Relaxed structures from a DFT study of Ta at the Σ11 (113)[1-10] symmetric tilt grain boundary in bcc Mo

They can include metastable forms and reference structures, such as a clean host or a free molecule. Learned potentials proposed many of the starting structures, and made any amorphous part.

A bicrystal and its third vector (Mo167Ta), relaxed in r2SCAN:
168
Lattice="6.6838 7.3892 0.0049 -6.6838 7.3892 0.0049 0 0.018 27.1583" pbc="T T T"
Mo -1.113 4.392 0.203
Mo 3.344 4.394 0.197
Mo -5.568 7.184 0.157
Mo -1.113 7.182 0.162
Mo 3.343 7.184 0.157
Mo 1.115 11.783 0.202
Mo -1.113 1.756 0.393
Mo -3.341 9.145 0.398
Mo 1.115 9.145 0.393
Mo -3.341 6.427 1.461
Mo 1.115 6.427 1.466
Mo 5.571 6.427 1.461
Mo -3.341 3.717 1.665
Mo 1.115 3.717 1.67
Mo -1.113 11.105 1.67
Mo -5.568 8.518 2.297
Mo -1.113 8.518 2.29
Mo 3.343 8.518 2.292
Mo 3.343 5.721 2.747
Mo -1.113 5.72 2.752
Mo 1.115 13.11 2.752
Mo -1.113 3.078 3.08
Mo -3.34 10.467 3.091
Mo 1.115 10.467 3.086
Mo -3.34 7.796 3.666
Mo 1.115 7.796 3.661
Mo 5.571 7.796 3.661
Mo -3.34 5.052 4.142
Mo 1.115 5.052 4.147
Mo -1.113 12.442 4.145
Mo 1.115 2.413 4.576
Mo -1.113 9.802 4.577
Mo 3.343 9.803 4.576
Mo -5.568 7.094 5.074
Mo -1.113 7.095 5.079
Mo 3.343 7.094 5.074
Mo 3.343 4.412 5.548
Mo -1.113 4.413 5.554
Mo 1.115 11.801 5.552
Mo -1.113 1.746 5.993
Mo -3.34 9.135 6.005
Mo 1.115 9.135 6
Mo -3.339 6.439 6.485
Mo 1.114 6.439 6.49
Mo 5.571 6.439 6.481
Mo -3.34 3.748 6.969
Mo 1.115 3.748 6.974
Mo -1.113 11.138 6.97
Mo -5.567 8.454 7.457
Mo -1.113 8.451 7.457
Mo 3.342 8.454 7.452
Mo -1.113 5.752 7.943
Mo 3.342 5.752 7.935
Mo 1.117 13.141 7.94
Mo -1.113 3.085 8.391
Mo -3.339 10.474 8.397
Mo 1.114 10.474 8.392
Mo 5.571 7.8 8.849
Mo -3.337 7.797 8.86
Mo 1.111 7.797 8.856
Mo -3.34 5.079 9.359
Mo 1.115 5.079 9.364
Mo -1.113 12.468 9.359
Mo 1.12 2.449 9.805
Mo -1.113 9.845 9.806
Mo 3.338 9.838 9.805
Mo -5.564 7.089 10.254
Mo -1.113 7.079 10.28
Mo 3.339 7.089 10.254
Mo -1.113 4.409 10.881
Mo 3.343 4.424 10.888
Mo 1.116 11.813 10.893
Mo -1.113 1.765 11.184
Mo -3.338 9.166 11.193
Mo 1.113 9.166 11.188
Mo -3.341 6.358 11.623
Mo 1.116 6.358 11.627
Mo 5.571 6.359 11.593
Mo -3.338 3.765 12.3
Mo 1.113 3.765 12.305
Mo -1.113 11.174 12.317
Mo -5.57 8.425 12.466
Mo 3.345 8.425 12.461
Mo -1.113 8.465 12.469
Mo 5.571 7.609 13.743
Mo -1.113 2.958 13.762
Ta -1.113 5.663 13.806
Mo -3.344 7.661 13.755
Mo 1.119 7.661 13.751
Mo -3.349 10.436 13.782
Mo 1.124 10.436 13.777
Mo 3.329 5.667 13.941
Mo 1.129 13.056 13.946
Mo 3.348 8.402 15.048
Mo -5.573 8.402 15.053
Mo -1.113 8.422 15.053
Mo -3.328 3.725 15.24
Mo 1.103 3.725 15.245
Mo -1.113 11.118 15.246
Mo -3.339 6.316 15.87
Mo 1.114 6.316 15.875
Mo 5.571 6.313 15.883
Mo -1.113 1.709 16.333
Mo -3.342 9.117 16.34
Mo 1.117 9.117 16.336
Mo -1.113 4.361 16.665
Mo 3.342 4.366 16.658
Mo 1.117 11.755 16.663
Mo -5.562 7.035 17.237
Mo -1.113 7.031 17.239
Mo 3.337 7.035 17.237
Mo 1.118 2.39 17.728
Mo -1.113 9.784 17.732
Mo 3.341 9.779 17.728
Mo -3.34 5.028 18.154
Mo 1.115 5.028 18.159
Mo -1.113 12.419 18.159
Mo -3.339 7.739 18.668
Mo 1.114 7.739 18.663
Mo 5.571 7.74 18.666
Mo -1.113 3.032 19.126
Mo -3.34 10.421 19.14
Mo 1.114 10.421 19.135
Mo -1.113 5.699 19.581
Mo 3.342 5.697 19.576
Mo 1.116 13.086 19.58
Mo -5.568 8.394 20.072
Mo -1.113 8.393 20.068
Mo 3.342 8.394 20.067
Mo 1.114 3.696 20.554
Mo -1.113 11.086 20.557
Mo 3.345 11.085 20.554
Mo -3.341 6.38 21.029
Mo 1.115 6.38 21.034
Mo 5.571 6.38 21.031
Mo -1.113 1.693 21.52
Mo -3.341 9.083 21.528
Mo 1.116 9.083 21.523
Mo -1.113 4.359 21.973
Mo 3.343 4.36 21.971
Mo 1.115 11.749 21.976
Mo -5.568 7.032 22.429
Mo -1.113 7.033 22.435
Mo 3.343 7.032 22.429
Mo 1.115 2.364 22.942
Mo -1.113 9.754 22.943
Mo 3.343 9.753 22.942
Mo -3.341 4.988 23.389
Mo 1.115 4.988 23.393
Mo -1.113 12.379 23.394
Mo -3.34 7.745 23.846
Mo 1.115 7.745 23.841
Mo 5.571 7.744 23.841
Mo -1.113 3.025 24.477
Mo -3.341 10.414 24.484
Mo 1.115 10.414 24.479
Mo -1.113 5.669 24.775
Mo 3.342 5.671 24.771
Mo 1.116 13.06 24.776
Mo -5.568 8.479 25.191
Mo -1.113 8.48 25.187
Mo 3.343 8.479 25.186
Mo 1.115 3.67 25.899
Mo -1.113 11.061 25.898
Mo 3.343 11.059 25.899
Mo -3.34 6.406 26.039
Mo 1.115 6.406 26.044
Mo 5.571 6.409 26.04
